Relaxed structures: amorphous In64Ga23Hf13 oxide

A learned potential made each cell by melting and quenching, and DFT then relaxed it at 0 K.

A cell of the glass, with its volume free (Ga9Hf5In25O61), relaxed in r2SCAN+rVV10:
100
Lattice="10.8503 0 0 0 10.8503 0 0 0 10.8503" pbc="T T T"
Ga 10 4.524 0.207
O 9.25 2.864 0.28
Ga 4.826 2.64 0.368
In 2.312 5.676 0.451
O 5.299 9.587 0.474
O 2.949 7.678 0.568
Ga 2.334 1.339 0.844
O 4.022 4.343 0.823
O 5.778 6.384 0.95
In 7.921 6.511 1.118
O 6.515 3.064 1.165
O 2.035 10.389 1.262
O 9.828 0.736 1.649
In 7.768 1.446 1.74
O 0.492 8.162 1.733
In 9.544 9.463 1.727
O 4.038 1.626 1.758
In 4.652 8.099 1.762
O 9.816 5.265 1.937
O 7.563 10.207 1.936
O 1.472 2.367 2.176
O 1.603 5.589 2.401
In 5.457 4.736 2.46
O 8.985 7.643 2.606
Ga 10.846 6.703 2.863
Ga 1.698 3.936 3.159
O 7.363 5.442 3.171
O 6.207 8.128 3.23
In 1.678 9.433 3.181
In 10.715 1.514 3.331
Ga 4.4 1.569 3.536
O 8.373 2.418 3.511
O 3.57 8.772 3.455
Ga 6.758 9.874 3.608
O 10.696 10.179 3.683
O 6.058 0.695 3.76
Hf 9.064 4.321 3.826
O 4.323 5.776 3.89
O 5.26 3.212 4.01
O 0.05 3.606 3.952
Hf 7.744 7.287 4.269
O 1.027 7.491 4.311
O 3.004 0.802 4.498
O 9.602 6.19 4.552
O 2.714 3.722 4.676
O 8.145 9.266 4.764
In 3.103 7.249 4.873
In 6.896 2.316 5.189
O 0.063 1.297 5.457
Hf 4.425 4.561 5.645
In 9.856 10.279 5.661
O 8.668 3.857 5.779
In 1.947 2.255 5.928
O 7.233 6.581 6.029
O 5.633 9.327 5.976
In 3.851 10.429 5.997
O 8.275 0.917 6.194
In 10.744 6.911 6.162
O 5.362 1.268 6.341
O 2.604 8.809 6.261
O 6.156 3.965 6.45
O 4.296 6.409 6.45
O 1.641 6.14 6.878
O 10.295 8.778 6.955
In 9.682 2.33 7.065
In 6.828 10.62 7.127
O 3.444 3.613 7.24
In 5.854 7.664 7.308
O 2.768 0.917 7.388
O 0.696 3.147 7.375
Hf 7.808 5.047 7.39
O 9.432 6.215 7.742
In 2.571 7.661 8.07
O 10.421 0.675 8.234
In 4.677 2.139 8.151
In 1.72 4.603 8.307
O 7.556 9.032 8.321
O 8.301 3.289 8.391
O 6.468 6.045 8.534
Ga 1.401 0.677 8.629
O 4.435 8.347 8.7
O 5.726 0.298 8.811
In 9.519 8.111 8.867
O 3.169 5.756 9.325
O 2.162 9.911 9.263
O 0.789 7.552 9.375
O 5.726 3.401 9.598
In 4.151 10.187 9.744
In 5.133 5.497 9.946
O 3.75 1.539 10.121
O 1.158 1.601 10.236
Ga 7.619 3.242 10.163
In 9.975 1.028 10.347
O 0.77 4.714 10.269
In 7.116 9.818 10.335
O 7.804 0.949 10.441
O 8.282 5.116 10.459
O 10.338 9.76 10.504
O 8.372 8.146 10.753
Hf 1.312 8.86 10.828

A cell of the glass, with its volume free (Ga9Hf5In25O61), relaxed in r2SCAN+rVV10:
100
Lattice="11.0348 0 0 0 11.0348 0 0 0 11.0348" pbc="T T T"
In 8.886 2.35 0.007
O 3.879 7.23 0.022
O 4.356 10.449 0.132
O 10.249 7.482 0.161
In 10.644 5.429 0.324
O 10.806 3.226 0.358
Hf 8.628 8.676 0.418
O 5.184 4.814 0.532
In 6.265 0.362 0.558
O 1.515 9.208 0.553
O 7.549 7.04 0.829
O 4.956 2.035 0.889
Hf 3.031 5.56 0.938
In 3.518 8.911 1.235
In 3.107 1.023 1.29
O 7.056 9.687 1.281
O 8.183 4.584 1.445
O 0.651 0.695 1.484
O 7.587 1.769 1.581
Hf 6.403 3.504 1.663
Ga 0.501 2.505 1.965
O 1.037 5.386 1.967
O 9.527 9.303 2.15
O 2.282 2.615 2.338
In 0.545 9.728 2.301
Ga 7.75 6.191 2.494
O 3.388 7.373 2.617
O 2.989 10.425 2.638
O 3.349 5.051 3.032
O 6.132 5.362 3.017
In 7.792 9.777 3.312
O 10.421 2.599 3.43
O 5.566 2.855 3.423
O 0.735 7.934 3.584
Hf 1.719 6.194 3.716
O 7.058 7.821 3.733
O 5.987 10.896 3.681
In 3.519 3.215 3.881
O 8.943 6.014 3.951
In 4.973 7.107 4.011
O 0.308 10.551 4.207
O 8.608 0.367 4.389
Ga 10.31 1.009 4.44
In 4.064 10.632 4.406
In 6.906 1.516 4.534
O 7.794 3.416 4.644
In 9.777 4.234 4.645
Ga 6.219 4.375 4.645
O 3.43 1.471 4.925
O 0.743 4.953 5.036
Ga 10.993 8.869 4.956
O 4.379 8.785 5.212
Ga 8.061 7.042 5.289
O 9.23 8.598 5.387
O 2.815 6.516 5.474
O 6.245 6.132 5.569
O 4.641 4.007 5.677
O 0.03 1.572 6.019
O 1.092 9.03 6.398
O 6.204 1.522 6.536
O 9.305 4.303 6.702
In 3.028 8.293 6.72
In 4.006 2.038 6.85
In 1.87 5.167 6.933
O 8.43 6.76 7.127
O 2.962 0.166 7.203
In 0.852 11.002 7.227
In 5.218 5.448 7.269
In 10.224 2.672 7.531
In 9.453 8.512 7.603
O 9.749 10.561 7.629
O 2.848 3.494 7.795
Ga 9.753 5.601 8.026
O 3.429 6.401 7.988
O 10.941 7.11 8.162
O 5.796 3.834 8.344
O 0.37 4.401 8.262
Hf 6.707 2.037 8.387
O 4.09 8.914 8.461
O 0.415 1.513 8.772
O 8.708 1.985 8.752
O 4.728 1.545 8.899
O 6.021 6.497 9.007
O 1.291 9.806 9.062
Ga 8.705 10.925 9.135
In 3.543 10.791 9.197
Ga 4.444 7.353 9.343
In 1.567 3.1 9.488
O 8.538 9.035 9.474
O 6.926 0.352 9.561
O 9.152 5.148 9.751
In 0.875 7.912 9.932
In 4.663 3.269 10.136
O 2.409 1.207 10.37
In 7.177 5.452 10.414
In 0.559 0.138 10.484
O 6.983 3.214 10.487
O 1.536 6.071 10.581
O 9.518 0.242 10.78
O 2.848 3.893 10.86

A cell of the glass, with its volume free (Ga9Hf5In25O61), relaxed in r2SCAN+rVV10:
100
Lattice="10.769 0 0 0 10.769 0 0 0 10.769" pbc="T T T"
O 10.737 3.104 0.022
In 4.255 8.33 0.103
In 7.632 9.682 0.06
In 3.705 5.237 0.329
O 9.302 8.479 0.51
In 4.801 0.929 0.574
O 2.649 1.047 0.696
In 9.544 4.876 0.787
O 9.119 0.601 0.948
O 1.314 9.559 0.87
In 1.795 2.837 1.104
O 7.756 6.098 1.168
Ga 6.646 4.517 1.488
O 3.869 6.92 1.527
O 6.556 10.751 1.454
O 8.215 3.509 1.62
O 5.837 2.488 1.737
In 10.256 9.735 1.824
O 4.145 9.818 1.808
O 3.242 4.032 2.099
Ga 2.396 10.202 2.294
In 7.903 1.631 2.457
O 9.965 5.737 2.823
O 0.745 3.194 2.874
O 5.74 5.051 2.995
In 8.145 7 2.966
In 5.679 10.007 3.3
In 4.837 3.111 3.427
In 4.644 6.736 3.442
O 9.562 8.469 3.424
O 10.36 0.163 3.478
O 2.261 0.85 3.468
O 1.721 8.843 3.514
O 6.567 8.096 3.664
In 0.476 7.144 3.773
Ga 0.271 1.768 3.962
In 2.087 4.385 3.958
O 7.418 0.327 4.08
O 9.232 2.434 4.093
O 2.563 6.421 4.062
O 4.869 0.975 4.267
In 9.333 4.408 4.463
O 4.508 8.598 4.597
O 6.437 3.195 4.834
O 7.939 6.035 4.907
In 9.148 10.087 4.908
O 3.393 3.155 4.956
Ga 2.776 8.426 5.001
O 0.477 5.094 5.13
Hf 3.039 1.096 5.337
O 1.099 1.788 5.643
O 5.14 6.182 5.645
Hf 6.454 1.349 5.803
O 0.117 7.651 5.903
Hf 6.233 8.056 5.922
O 2.463 9.973 6.087
Hf 6.568 4.696 6.246
O 8.222 8.673 6.166
O 6.106 10.119 6.206
O 8.426 1.004 6.555
O 8.652 4.377 6.551
Ga 1.178 5.983 6.593
O 2.502 7.361 6.602
O 10.551 10.313 6.702
O 4.543 1.354 6.864
In 9.045 6.731 6.872
Ga 1.091 8.963 6.971
O 6.793 2.859 7.297
Ga 0.52 1.246 7.382
O 6.974 6.497 7.43
Ga 8.742 2.715 7.491
O 2.406 4.855 7.537
O 4.935 8.205 7.507
Hf 4.037 6.355 7.616
O 5.054 4.554 7.808
O 10.569 2.881 7.869
In 8.752 10.048 7.902
O 10.739 6.053 8.016
In 5.102 10.306 8.072
O 2.195 1.287 8.213
In 3.644 2.901 8.245
O 8.915 8.006 8.697
O 1.277 8.815 8.799
O 7.037 10.387 8.982
In 0.746 4.372 9.077
O 10.519 0.382 9.191
O 8.289 2.127 9.269
In 6.626 3.367 9.406
O 3.696 6.712 9.543
O 5.051 2 9.578
O 8.329 4.833 9.593
In 7.287 6.595 9.69
In 10.664 7.618 9.802
O 3.969 10.098 9.794
In 1.842 10.632 9.814
O 2.592 3.773 10.042
Ga 9.698 1.649 10.283
O 6.28 8.116 10.566
O 5.726 4.82 10.654
O 0.433 5.838 10.711

A cell of the glass, with its volume free (Ga9Hf5In25O61), relaxed in r2SCAN+rVV10:
100
Lattice="10.9169 0 0 0 10.9169 0 0 0 10.9169" pbc="T T T"
O 9.765 5.879 0.138
O 10.088 9.367 0.156
O 9.555 1.119 0.264
O 2.955 3.503 0.328
O 5.564 9.262 0.337
O 2.535 9.941 0.333
In 7.503 1.191 0.411
In 2.364 7.907 0.5
Ga 10.198 7.589 0.777
Ga 6.907 4.316 0.907
In 0.408 10.767 0.948
In 6.737 7.706 0.974
Ga 2 2.233 1.134
In 10.352 4.12 1.342
In 4.433 10.68 1.378
O 5.233 3.902 1.491
In 3.589 5.173 1.615
O 4.013 7.253 1.622
O 8.307 3.646 1.827
O 0.783 7.511 1.872
O 8.663 7.799 1.862
O 6.476 0.664 2.121
O 3.151 1.265 2.244
O 0.517 2.402 2.231
O 1.717 4.902 2.455
O 0.342 10.394 2.946
O 6.299 7.876 3.07
O 3.979 9.706 3.183
O 10.249 4.778 3.31
Ga 0.736 6.265 3.344
Hf 4.348 7.772 3.554
O 4.334 5.56 3.687
O 8.959 1.786 3.803
Hf 8.204 7.779 3.822
Hf 8.386 4.001 3.934
Hf 7.128 0.823 4.016
Ga 10.539 0.849 3.966
In 1.435 3.498 4.018
O 7.724 5.826 4.138
O 10.271 7.366 4.132
In 3.453 0.724 4.224
O 2.299 7.389 4.18
O 6.531 3.108 4.275
O 7.953 9.877 4.275
In 0.845 8.96 4.508
Ga 4.933 4.074 4.616
O 3.451 2.873 4.811
O 0.988 1.712 4.887
O 5.403 0.481 5.014
O 1.112 5.225 5.217
O 2.463 10.246 5.473
O 10.53 10.451 5.47
O 4.564 7.729 5.687
O 9.266 3.992 5.793
O 8.391 7.639 5.985
In 10.063 6.089 6.052
Hf 2.656 6.295 6.058
O 7.965 1.065 6.232
O 4.369 5.016 6.279
O 0.777 7.635 6.279
In 8.711 9.84 6.352
In 1.135 0.578 6.716
In 6.428 7.262 6.763
Ga 9.064 2.483 6.855
In 6.013 0.576 7.028
In 3.532 9.195 6.969
O 5.574 2.531 7.219
O 6.78 9.483 7.175
In 3.585 3.315 7.32
O 10.542 1.648 7.582
O 2.571 1.664 7.824
O 2.249 4.977 7.824
O 7.262 5.606 7.799
O 2.788 7.426 7.763
O 9.793 9.591 8.137
O 1.79 10.006 8.146
O 10.238 6.193 8.159
In 0.542 8.317 8.204
O 4.55 10.472 8.238
In 6.668 3.73 8.471
O 5.346 7.522 8.548
O 8.641 3.107 8.562
In 4.012 6.042 8.933
O 4.686 4.081 9.195
In 6.058 9.339 9.261
In 8.482 6.213 9.386
In 2.905 0.354 9.465
In 0.928 5.46 9.48
O 7.49 0.009 9.6
In 10.36 2.12 9.555
Ga 8.916 9.734 9.725
O 7.87 8.174 9.907
O 0.719 7.53 10.08
O 0.28 3.762 10.409
O 6.687 2.928 10.514
O 4.538 1.115 10.603
O 1.279 1.236 10.568
O 2.793 6.016 10.575
Ga 4.677 2.958 10.793
O 6.842 5.867 10.886

A cell of the glass, with its volume free (Ga9Hf5In25O61), relaxed in r2SCAN+rVV10:
100
Lattice="10.8157 0 0 0 10.8157 0 0 0 10.8157" pbc="T T T"
O 0.692 8.53 0.041
O 9.406 7.033 0.167
O 3.72 6.742 0.265
O 7.012 2.022 0.413
O 7.161 5.254 0.375
Hf 10.124 10.034 0.448
O 3.643 1.496 0.547
Ga 0.279 4.117 0.571
O 4.856 3.943 0.712
Ga 0.348 6.842 0.813
O 5.732 10.084 0.802
O 9.765 1.181 1.094
O 1.258 2.702 1.152
In 7.675 7.451 1.227
O 1.077 0.003 1.507
O 9.041 9.107 1.837
In 3.307 3.036 1.899
In 6.626 3.764 1.89
O 10.766 5.277 1.967
O 3.855 8.806 1.99
O 1.501 7.366 2.295
In 3.658 6.634 2.369
Ga 5.347 9.762 2.519
Ga 0.566 1.587 2.578
In 2.005 9.42 2.688
O 5.499 5.686 3.014
O 8.242 6.529 2.956
O 8.105 3.309 3.298
O 2.956 4.775 3.284
O 4.968 2.744 3.357
O 6.549 8.694 3.395
O 2.229 2.105 3.525
In 9.491 5.014 3.607
In 9.266 9.396 3.807
O 5.18 0.057 3.923
O 10.553 0.476 3.942
O 10.619 3.106 3.999
Ga 4.673 4.388 4.215
Ga 1.276 7.107 4.154
O 7.956 0.247 4.384
O 3.079 7.449 4.382
O 0.463 8.802 4.371
O 2.557 10.479 4.373
In 6.845 6.805 4.485
Hf 9.011 1.919 4.627
Hf 3.761 1.302 4.736
In 1.602 3.945 4.816
O 0.351 5.772 4.902
O 8.289 8.45 5.338
Hf 6.532 9.902 5.272
O 8.502 5.754 5.504
O 3.643 3.371 5.619
O 5.773 5.102 5.57
Hf 0.897 10.559 5.688
O 5.729 8.11 5.968
O 2.172 1.255 6.219
O 7.985 2.652 6.195
O 5.096 0.505 6.312
In 3.666 7.895 6.342
O 10.208 1.197 6.42
In 9.719 7.235 6.585
O 1.14 3.888 6.941
In 7.417 4.605 6.886
O 10.529 9.358 6.928
O 3.083 6.075 6.987
O 2.373 9.461 6.959
O 7.375 10.248 7.177
In 4.517 4.614 7.252
In 6.746 1.451 7.507
Ga 2.073 2.433 7.643
In 10.065 2.852 7.808
O 0.562 7.027 7.93
O 9.201 4.699 7.952
In 3.984 10.566 8.021
O 5.96 3.25 8.107
In 9.253 10.524 8.092
In 6.593 7.987 8.191
O 6.137 5.858 8.264
O 8.519 7.431 8.281
O 4.639 8.584 8.386
In 1.743 5.416 8.476
O 3.36 1.632 8.611
O 8.605 1.68 8.83
In 1.164 8.844 8.754
O 0.878 2.451 9.101
O 3.574 4.363 9.109
O 5.716 0.614 9.186
O 0.147 10.638 9.404
In 8.677 5.668 9.687
O 2.811 9.928 9.758
In 4.798 2.524 9.897
O 8.386 10.145 10.122
In 5.271 5.656 10.245
In 1.862 1.001 10.39
O 1.032 5.502 10.419
O 9.504 3.81 10.547
O 6.291 7.718 10.454
Ga 6.839 0.222 10.602
In 4.328 8.719 10.621
Ga 8.794 2.159 10.685

A cell of the glass, with its volume free (Ga9Hf5In25O61), relaxed in r2SCAN+rVV10:
100
Lattice="10.906 0 0 0 10.906 0 0 0 10.906" pbc="T T T"
O 10.378 1.243 0.051
O 9.058 3.902 0.074
O 7.07 1.516 0.217
In 8.649 0.207 0.297
Hf 6.388 7.876 0.298
In 2.718 8.286 0.319
O 9.904 9.392 0.383
Ga 1.316 5.3 0.552
O 4.014 1.64 0.681
Ga 10.562 2.912 0.889
O 3.009 4.464 1.001
O 2.09 10.135 0.955
In 9.294 5.781 1.117
O 4.957 6.653 1.12
In 7.317 3.163 1.583
O 1.978 6.832 1.644
O 1.306 2.159 1.949
O 4.82 10.326 1.932
O 0.128 4.795 2.009
In 3.072 0.587 2.191
Ga 9.424 9.017 2.213
O 8.21 10.475 2.218
O 6.915 8.013 2.299
O 9.391 2.459 2.386
O 8.068 4.88 2.63
In 3.733 5.797 2.588
O 9.795 7.272 2.601
O 10.637 10.006 3.164
O 6.627 1.958 3.263
Ga 1.992 3.307 3.258
O 5.378 4.61 3.336
In 10.824 1.148 3.418
In 0.669 6.464 3.412
In 5.417 9.151 3.444
In 6.716 6.293 3.486
Ga 7.795 0.545 3.716
O 1.848 0.135 3.838
O 3.56 2.355 3.79
O 2.262 5.007 3.936
O 4.676 7.219 3.91
In 9.321 3.837 4.095
O 0.515 2.979 4.477
Hf 5.451 3.04 4.535
O 1.683 7.946 4.479
O 6.867 10.121 4.575
Ga 0.707 9.494 4.667
O 9.14 1.239 4.801
O 10.503 5.41 5.098
O 4.128 9.704 5.225
O 7.599 3.547 5.336
O 7.593 6.525 5.292
In 2.927 0.665 5.455
O 9.971 8.895 5.532
In 3.449 7.486 5.621
O 4.835 1.447 5.97
Hf 1.1 4.301 6.174
In 9.397 6.952 6.229
O 5.243 3.995 6.342
In 5.818 10.55 6.265
O 1.06 10.596 6.281
O 2.313 5.851 6.529
O 2.288 2.523 6.622
In 8.447 2.105 6.681
In 6.736 5.378 6.861
O 5.137 6.789 6.904
O 10.353 2.886 7.174
Ga 10.376 9.492 7.24
O 7.555 0.358 7.31
O 2.864 8.191 7.547
In 4.216 2.71 7.639
O 10.894 7.68 7.633
In 0.753 1.35 7.696
O 8.595 5.731 7.762
O 0.549 4.987 7.97
O 5.736 9.423 7.961
O 8.74 8.696 8.153
Hf 1.598 6.755 8.335
O 7.811 3.19 8.4
Hf 4.611 7.858 8.498
Ga 7.444 9.883 8.522
O 10.37 10.804 8.531
In 9.683 4.326 8.942
O 5.329 1.488 8.991
O 3.615 3.917 9.151
O 2.048 1.05 9.269
O 5.905 6.707 9.563
Ga 6.626 2.644 9.666
O 3.118 6.663 9.74
In 9.886 7.912 9.761
O 1.157 8.51 9.753
O 10.867 6.133 10.35
In 0.766 10.567 10.338
O 4.609 8.976 10.404
O 7.094 9.825 10.369
In 2.624 2.66 10.522
O 0.814 3.674 10.49
In 4.59 5.211 10.472
In 5.208 0.148 10.786
O 6.177 3.962 10.904
O 8.23 7.146 10.895
